Relaxed structures from a DFT study of these cases:
- a 2-atom Zn cluster on bare AlN(10-10)
- a single Zn adatom on bare AlN(10-10)
- a 3-atom Zn cluster on bare AlN(10-10)
- a 4-atom Zn cluster on bare AlN(10-10)
- a 5-atom Zn cluster on bare AlN(10-10)
- a 6-atom Zn cluster on bare AlN(10-10)

They can include metastable forms and reference structures, such as a clean host or a free molecule. Learned potentials proposed many of the starting structures, and made any amorphous part.

A slab (Al48N48Zn6), relaxed in rev-vdW-DF2 with the first 48 atoms held:
102
Lattice="10.556 0 0 -4.6852 8.7729 0 0 0 27.4" pbc="T T F"
N 8.3 0.931 2
N 0.482 2.393 2
N 3.22 3.856 2
N 5.958 5.318 2
N -1.861 6.78 2
N 0.877 8.242 2
Al 1.306 0.851 2.201
Al 4.044 2.313 2.201
Al 6.782 3.775 2.201
Al -1.037 5.237 2.201
Al 1.701 6.699 2.201
Al 4.439 8.161 2.201
Al 6.656 0.716 2.763
N 3.024 0.928 2.84
Al -1.162 2.178 2.763
N 5.762 2.39 2.84
Al 1.576 3.64 2.763
N -2.057 3.853 2.84
Al 4.313 5.102 2.763
N 0.681 5.315 2.84
Al -3.505 6.564 2.763
N 3.419 6.777 2.84
Al -0.767 8.026 2.763
N -4.399 8.239 2.84
N 6.92 0.221 4.64
N -0.898 1.683 4.64
N 1.84 3.146 4.64
N 4.577 4.608 4.64
N -3.241 6.07 4.64
N -0.503 7.532 4.64
Al -0.01 0.019 4.68
Al 2.728 1.482 4.68
Al 5.466 2.944 4.68
Al -2.352 4.406 4.68
Al 0.386 5.868 4.68
Al 3.124 7.33 4.68
Al 5.277 0.003 5.512
N 1.644 0.218 5.535
Al 8.015 1.465 5.512
N 4.381 1.681 5.535
Al 0.197 2.927 5.512
N 7.119 3.143 5.535
Al 2.935 4.389 5.512
N -0.699 4.605 5.535
Al 5.672 5.852 5.512
N 2.039 6.067 5.535
Al -2.146 7.314 5.512
N 4.776 7.529 5.535
Al 1.364 0.737 7.349
N 8.294 0.96 7.343
Al 4.104 2.21 7.344
N 0.473 2.414 7.325
N 3.214 3.882 7.325
Al -0.984 5.122 7.35
N 5.934 5.336 7.342
Al 1.77 6.587 7.345
N -1.882 6.801 7.34
N 0.871 8.262 7.32
Al 6.84 3.663 7.352
Al 4.498 8.046 7.365
Al 6.636 0.735 8.218
N 3.018 0.949 8.231
Al -1.156 2.209 8.23
N 5.746 2.415 8.246
Al 1.567 3.67 8.209
N 0.666 5.339 8.217
Al 7.017 6.588 8.225
Al -0.767 8.057 8.203
N 8.482 3.874 8.258
Al 4.284 5.131 8.254
N 3.398 6.804 8.253
N -4.407 8.274 8.262
N 6.916 0.206 10.03
Al 2.758 1.462 10.043
N 1.857 3.123 9.988
Al 0.416 5.847 10.032
N -0.473 7.533 10.019
N -0.853 1.689 10.086
Al 5.473 2.917 10.07
Al 8.214 4.367 10.1
N 4.561 4.59 10.081
N 7.298 6.034 10.068
Al 3.14 7.298 10.119
Al 5.861 8.751 10.125
Al 7.987 1.513 10.724
Al -2.156 7.355 10.704
N 1.689 0.171 10.938
N 4.392 1.668 10.937
Al 0.224 3.006 10.92
N -0.696 4.619 10.892
Al 5.592 5.94 10.918
N 2.022 6.054 10.938
N 4.766 7.54 10.927
Al 5.279 0.036 10.99
N 7.134 3.09 10.957
Al 2.867 4.416 10.958
Zn 3.862 2.519 12.721
Zn 6.279 4.123 12.694
Zn 1.144 7.107 12.714
Zn 1.727 0.877 12.867
Zn -0.205 5.007 12.913
Zn 1.594 3.303 13.183

A slab (Al48N48Zn6), relaxed in PBEsol with the first 48 atoms held:
102
Lattice="10.556 0 0 -4.6852 8.7729 0 0 0 27.4" pbc="T T F"
N 8.3 0.931 2
N 0.482 2.393 2
N 3.22 3.856 2
N 5.958 5.318 2
N -1.861 6.78 2
N 0.877 8.242 2
Al 1.306 0.851 2.201
Al 4.044 2.313 2.201
Al 6.782 3.775 2.201
Al -1.037 5.237 2.201
Al 1.701 6.699 2.201
Al 4.439 8.161 2.201
Al 6.656 0.716 2.763
N 3.024 0.928 2.84
Al -1.162 2.178 2.763
N 5.762 2.39 2.84
Al 1.576 3.64 2.763
N -2.057 3.853 2.84
Al 4.313 5.102 2.763
N 0.681 5.315 2.84
Al -3.505 6.564 2.763
N 3.419 6.777 2.84
Al -0.767 8.026 2.763
N -4.399 8.239 2.84
N 6.92 0.221 4.64
N -0.898 1.683 4.64
N 1.84 3.146 4.64
N 4.577 4.608 4.64
N -3.241 6.07 4.64
N -0.503 7.532 4.64
Al -0.01 0.019 4.68
Al 2.728 1.482 4.68
Al 5.466 2.944 4.68
Al -2.352 4.406 4.68
Al 0.386 5.868 4.68
Al 3.124 7.33 4.68
Al 5.277 0.003 5.512
N 1.644 0.218 5.535
Al 8.015 1.465 5.512
N 4.381 1.681 5.535
Al 0.197 2.927 5.512
N 7.119 3.143 5.535
Al 2.935 4.389 5.512
N -0.699 4.605 5.535
Al 5.672 5.852 5.512
N 2.039 6.067 5.535
Al -2.146 7.314 5.512
N 4.776 7.529 5.535
N 8.287 0.95 7.32
Al 4.099 2.198 7.339
N 0.461 2.414 7.342
Al 6.846 3.665 7.339
N 3.207 3.876 7.321
N 5.948 5.339 7.321
Al 1.757 6.59 7.34
N -1.867 6.809 7.343
Al 4.498 8.054 7.34
N 0.869 8.263 7.32
Al 1.365 0.736 7.352
Al -0.974 5.125 7.352
Al 6.642 0.742 8.209
N 3.015 0.951 8.229
Al 9.359 2.189 8.23
N 5.749 2.414 8.209
Al 1.564 3.678 8.205
N 8.485 3.872 8.229
Al 4.301 5.126 8.204
N 0.672 5.353 8.243
Al 7.026 6.595 8.205
N 3.409 6.795 8.217
Al -0.757 8.062 8.231
N 6.13 8.268 8.243
N 6.931 0.2 9.988
Al 5.48 2.917 10.014
N 1.847 3.127 10.024
N 4.582 4.6 10.005
N -3.229 6.053 10.024
Al 3.138 7.302 10.016
Al 0.016 0.002 10.095
Al 2.73 1.436 10.065
N 9.626 1.651 10.082
Al -2.315 4.379 10.066
Al 0.387 5.837 10.096
N -0.458 7.541 10.082
Al 0.133 3.026 10.687
Al -2.192 7.421 10.687
N 1.652 0.203 10.899
N 4.384 1.685 10.89
N 7.114 3.142 10.89
Al 2.929 4.409 10.886
N -0.691 4.589 10.899
Al 5.66 5.868 10.886
N 2.063 6.033 10.912
N 4.791 7.491 10.912
Al 5.31 0.08 10.966
Al 7.933 1.481 10.966
Zn 3.86 2.714 12.553
Zn 6.548 4.149 12.552
Zn 1.943 6.848 12.709
Zn 4.178 8.054 12.705
Zn 6.804 0.427 13.139
Zn 5.74 2.429 14.183

A slab (Al48N48Zn6), relaxed in rev-vdW-DF2 with the first 48 atoms held:
102
Lattice="10.556 0 0 -4.6852 8.7729 0 0 0 27.4" pbc="T T F"
N 8.3 0.931 2
N 0.482 2.393 2
N 3.22 3.856 2
N 5.958 5.318 2
N -1.861 6.78 2
N 0.877 8.242 2
Al 1.306 0.851 2.201
Al 4.044 2.313 2.201
Al 6.782 3.775 2.201
Al -1.037 5.237 2.201
Al 1.701 6.699 2.201
Al 4.439 8.161 2.201
Al 6.656 0.716 2.763
N 3.024 0.928 2.84
Al -1.162 2.178 2.763
N 5.762 2.39 2.84
Al 1.576 3.64 2.763
N -2.057 3.853 2.84
Al 4.313 5.102 2.763
N 0.681 5.315 2.84
Al -3.505 6.564 2.763
N 3.419 6.777 2.84
Al -0.767 8.026 2.763
N -4.399 8.239 2.84
N 6.92 0.221 4.64
N -0.898 1.683 4.64
N 1.84 3.146 4.64
N 4.577 4.608 4.64
N -3.241 6.07 4.64
N -0.503 7.532 4.64
Al -0.01 0.019 4.68
Al 2.728 1.482 4.68
Al 5.466 2.944 4.68
Al -2.352 4.406 4.68
Al 0.386 5.868 4.68
Al 3.124 7.33 4.68
Al 5.277 0.003 5.512
N 1.644 0.218 5.535
Al 8.015 1.465 5.512
N 4.381 1.681 5.535
Al 0.197 2.927 5.512
N 7.119 3.143 5.535
Al 2.935 4.389 5.512
N -0.699 4.605 5.535
Al 5.672 5.852 5.512
N 2.039 6.067 5.535
Al -2.146 7.314 5.512
N 4.776 7.529 5.535
N 8.288 0.95 7.327
Al 4.101 2.197 7.346
N 0.463 2.412 7.346
Al 6.845 3.663 7.346
N 3.207 3.875 7.328
N 5.948 5.34 7.328
Al 1.759 6.589 7.347
N -1.866 6.807 7.346
Al 4.498 8.052 7.347
N 0.868 8.263 7.327
Al 1.365 0.733 7.358
Al -0.972 5.123 7.359
Al 6.643 0.74 8.221
N 3.017 0.949 8.24
Al 9.362 2.188 8.239
N 5.749 2.414 8.228
Al 1.563 3.675 8.216
N 8.485 3.87 8.24
Al 4.302 5.123 8.216
Al 7.029 6.594 8.216
N 3.41 6.794 8.233
Al -0.758 8.058 8.24
N 0.674 5.352 8.256
N 6.13 8.266 8.256
N 6.931 0.201 10.008
Al 5.481 2.917 10.042
N 1.846 3.126 10.04
N 4.582 4.6 10.026
N -3.229 6.054 10.04
Al 3.138 7.301 10.039
Al 2.733 1.435 10.082
N 9.627 1.651 10.098
Al -2.316 4.377 10.082
Al 0.39 5.837 10.116
N -0.459 7.54 10.099
Al -4.672 8.772 10.115
Al 0.135 3.021 10.722
Al -2.189 7.417 10.722
N 1.653 0.202 10.918
N 4.382 1.686 10.916
N 7.115 3.145 10.916
Al 2.925 4.411 10.9
N -0.691 4.587 10.918
Al 5.659 5.872 10.901
N 2.065 6.036 10.936
N 4.787 7.491 10.935
Al 5.306 0.082 10.978
Al 7.934 1.484 10.979
Zn 3.788 2.713 12.625
Zn 6.593 4.211 12.625
Zn 1.923 6.814 12.798
Zn 4.218 8.049 12.794
Zn 6.796 0.444 13.164
Zn 5.723 2.463 14.304
